Relaxed crystal structures

CON2S2 (P212121), relaxed in r2SCAN+rVV10:
{"group": "P2_12_12_1", "cell": {"a": 4.221, "b": 9.365, "c": 10.416}, "sites": [["C", "4a", 0.2166, 0.1648, 0.1713], ["O", "4a", 0.101, 0.3471, 0.5995], ["N", "4a", 0.1154, 0.0497, 0.1665], ["N", "4a", 0.1388, 0.4069, 0.074], ["S", "4a", 0.1267, 0.6704, 0.6824], ["S", "4a", 0.1566, 0.5652, 0.0366]]}

CON6 (Pnma), relaxed in r2SCAN+rVV10:
{"group": "Pnma", "cell": {"a": 5.364, "b": 5.525, "c": 13.82}, "sites": [["C", "4c", 0.2224, 0.25, 0.0061], ["O", "4c", 0.04, 0.25, 0.0577], ["N", "4c", 0.0136, 0.25, 0.8675], ["N", "4c", 0.0022, 0.25, 0.3752], ["N", "4c", 0.0575, 0.25, 0.2969], ["N", "4c", 0.2243, 0.25, 0.9044], ["N", "4c", 0.3342, 0.25, 0.6742], ["N", "4c", 0.4716, 0.25, 0.0359]]}

C4O2N10 (P212121), relaxed in r2SCAN+rVV10:
{"group": "P2_12_12_1", "cell": {"a": 8.027, "b": 8.557, "c": 11.085}, "sites": [["C", "4a", 0.0443, 0.2254, 0.3531], ["C", "4a", 0.0575, 0.3791, 0.4006], ["C", "4a", 0.1097, 0.1761, 0.8435], ["C", "4a", 0.1749, 0.1189, 0.7324], ["O", "4a", 0.0655, 0.5258, 0.7439], ["O", "4a", 0.2235, 0.7465, 0.937], ["N", "4a", 0.0401, 0.618, 0.6431], ["N", "4a", 0.0674, 0.0276, 0.6803], ["N", "4a", 0.0709, 0.3658, 0.1], ["N", "4a", 0.0827, 0.9602, 0.1247], ["N", "4a", 0.1042, 0.7081, 0.2017], ["N", "4a", 0.1184, 0.3131, 0.014], ["N", "4a", 0.1681, 0.8502, 0.1841], ["N", "4a", 0.1808, 0.1455, 0.3753], ["N", "4a", 0.2025, 0.3973, 0.4541], ["N", "4a", 0.1943, 0.27, 0.9224]]}

C4O2N10 (P21/c), relaxed in r2SCAN+rVV10:
{"group": "P2_1/c", "cell": {"a": 9.623, "b": 3.603, "c": 11.566, "beta": 95.4}, "sites": [["C", "4e", 0.9409, 0.983, 0.0326], ["C", "4e", 0.8182, 0.0573, 0.1716], ["O", "4e", 0.9449, 0.1484, 0.1387], ["N", "4e", 0.8247, 0.8091, 0.0044], ["N", "4e", 0.7433, 0.8563, 0.0956], ["N", "4e", 0.7905, 0.1888, 0.2773], ["N", "4e", 0.6763, 0.0912, 0.3094], ["N", "4e", 0.5781, 1.0264, 0.3506]]}

Ti(CO3)2 (Pa-3), relaxed in r2SCAN+rVV10:
{"group": "Pa-3", "cell": {"a": 7.479}, "sites": [["Ti", "4a", 0, 0, 0], ["C", "8c", 0.3115, 0.3115, 0.3115], ["O", "24d", 0.0805, 0.8185, 0.8334]]}

MgCO3 (R-3c), relaxed in r2SCAN+rVV10:
{"group": "R-3c", "cell": {"a": 4.626, "c": 14.852}, "sites": [["Mg", "6b", 0, 0, 0], ["C", "6a", 0, 0, 0.25], ["O", "18e", 0.2776, 0, 0.25]]}
